Relaxed surfaces of InBi2Al4Sb3 (R3m)

Miller indices refer to the conventional cell with roughly a = 4.4 Å, c = 53.9 Å. A slab's termination, or an adsorbate's site, needn't be the most stable one. Unless it was free, the lattice is the bulk crystal's, which may come from another functional.

A (11-20) slab (20 Al, 10 Bi, 5 In and 15 Sb atoms), relaxed in r2SCAN+rVV10:
50
Lattice="7.7168 0 0 2.5723 18.2029 0 0 0 23.3706" pbc="T T F"
Sb 5.27 17.153 6.766
Bi 7.798 2.97 6.868
Bi 5.222 6.611 6.91
Sb 2.616 10.199 7.107
Sb 7.768 13.683 7.094
In 0.317 0.171 7.597
Al 5.429 4.011 7.746
Al 2.868 7.662 7.802
Al 5.428 14.722 7.798
Al 8.005 11.188 7.898
Al 1.101 3.676 9.338
In 6.293 18.053 9.27
Bi 3.7 2.764 9.427
Al 6.252 7.344 9.373
Al 3.738 10.918 9.438
Al 8.89 14.421 9.42
Sb 8.92 17.087 9.405
Bi 1.129 6.428 9.464
Sb 6.284 10.02 9.526
Sb 3.748 13.6 9.513
Bi 7.62 2.824 11.685
Al 4.998 3.663 11.685
Bi 5.033 6.43 11.685
Al 2.449 7.386 11.685
Sb 2.485 10.077 11.685
Al 7.626 10.918 11.685
Sb 7.645 13.612 11.685
Al 5.074 14.472 11.685
Sb 5.102 17.142 11.685
In 10.185 18.124 11.685
Sb 6.284 10.02 13.845
Bi 3.7 2.764 13.944
Bi 1.129 6.428 13.907
Al 3.738 10.918 13.932
Sb 3.748 13.6 13.858
Al 1.101 3.676 14.032
Al 6.252 7.344 13.998
Al 8.89 14.421 13.951
Sb 8.92 17.087 13.966
In 6.293 18.053 14.101
Al 8.005 11.188 15.472
Al 5.429 4.011 15.624
Al 2.868 7.662 15.568
Al 5.428 14.722 15.573
In 0.317 0.171 15.773
Sb 2.616 10.199 16.264
Sb 7.768 13.683 16.276
Bi 7.798 2.97 16.502
Bi 5.222 6.611 16.461
Sb 5.27 17.153 16.605

A (0 1 -1 20) slab (20 Al, 10 Bi, 5 In and 15 Sb atoms), relaxed in r2SCAN+rVV10 with the first 10 atoms held:
50
Lattice="4.4553 0 0 0 31.512 0 0 0 23.6459" pbc="T T F"
Al 2.228 9.437 11.748
Sb 0 14.121 11.688
Sb 0 7.903 11.806
In 2.228 15.773 11.796
Sb 0 1.673 11.909
Al 2.228 3.21 11.854
Bi 0 20.591 11.924
Al 2.228 22.171 11.93
Bi 0 26.905 11.941
Al 2.228 28.493 11.958
Sb 0 20.392 6.862
Bi 0 26.709 7.124
Bi 0 1.459 7.164
Sb 0 13.966 7.199
Sb 0 7.667 7.286
In 2.228 21.782 7.777
Al 2.228 15.229 7.948
Al 2.228 2.779 8.01
Al 2.228 8.928 8.026
Al 2.228 28.024 7.997
In 0 19.084 9.388
Al 0 12.579 9.486
Sb 2.228 17.375 9.461
Al 0 0.216 9.641
Al 0 6.332 9.614
Sb 2.228 11.053 9.595
Al 0 25.455 9.586
Sb 2.228 4.808 9.696
Bi 2.228 30.11 9.726
Bi 2.228 23.853 9.755
Sb 2.228 10.945 13.949
Sb 2.228 4.852 13.961
Al 0 6.372 14.059
In 0 12.651 14.104
Sb 2.228 30.16 14.084
Al 0 0.174 14.154
Bi 2.228 17.449 14.158
Al 0 19.059 14.23
Bi 2.228 23.795 14.175
Al 0 25.405 14.271
Al 2.228 2.816 15.64
Al 2.228 28.087 15.713
In 2.228 8.84 15.764
Al 2.228 15.313 15.835
Al 2.228 21.667 15.849
Sb 0 1.586 16.435
Sb 0 7.386 16.548
Sb 0 26.859 16.516
Bi 0 13.998 16.695
Bi 0 20.328 16.685

A (11-23) slab (20 Al, 10 Bi, 5 In and 15 Sb atoms), relaxed in r2SCAN+rVV10 with the first 20 atoms held:
50
Lattice="7.7168 0 0 -1.2861 18.3387 0 0 0 25.3892" pbc="T T F"
Sb 6.431 9.792 10.674
Al 3.858 10.629 10.777
Sb 3.858 13.282 11.101
Al 1.286 14.114 11.203
Sb 1.286 16.751 11.526
In 6.431 17.786 11.652
Bi 0 2.313 12.003
Al 5.145 3.224 12.115
Bi 5.145 5.947 12.448
Al 2.572 6.872 12.561
Sb 2.572 9.522 12.885
Al 0 10.359 12.988
Sb 0 13.011 13.312
Al 5.145 13.843 13.414
Sb 5.145 16.48 13.737
In 2.572 17.515 13.863
Bi 3.858 2.042 14.214
Al 1.286 2.954 14.326
Bi 1.286 5.676 14.659
Al 6.431 6.601 14.772
Bi 0.282 3.029 7.273
Bi 5.371 6.647 7.719
In 0.959 0.269 8.072
Al 5.613 3.959 8.244
Sb 2.778 10.179 8.353
Al 3.003 7.565 8.731
Sb 0.246 13.708 8.739
Sb 5.122 17.091 9.069
Al 0.462 11.117 9.214
In 2.348 18.011 9.217
Al 5.597 14.529 9.551
Bi 3.875 2.553 9.782
Al 1.269 3.483 9.809
Bi 1.243 6.19 10.257
Al 6.371 7.133 10.259
Sb 6.37 9.259 15.025
Al 3.8 10.057 15.21
Sb 3.714 12.698 15.363
Al 1.226 13.718 15.621
Al 5.575 3.123 16.05
Sb 1.55 16.312 16.229
In 6.147 17.432 16.254
Al 2.96 6.78 16.477
Bi 0.234 1.953 16.719
Al 0.28 10.367 16.798
Bi 5.351 5.629 17.145
Al 5.268 13.863 17.125
Sb 2.614 9.217 17.463
Sb -0.063 12.796 17.821
Sb 4.057 16.132 17.908
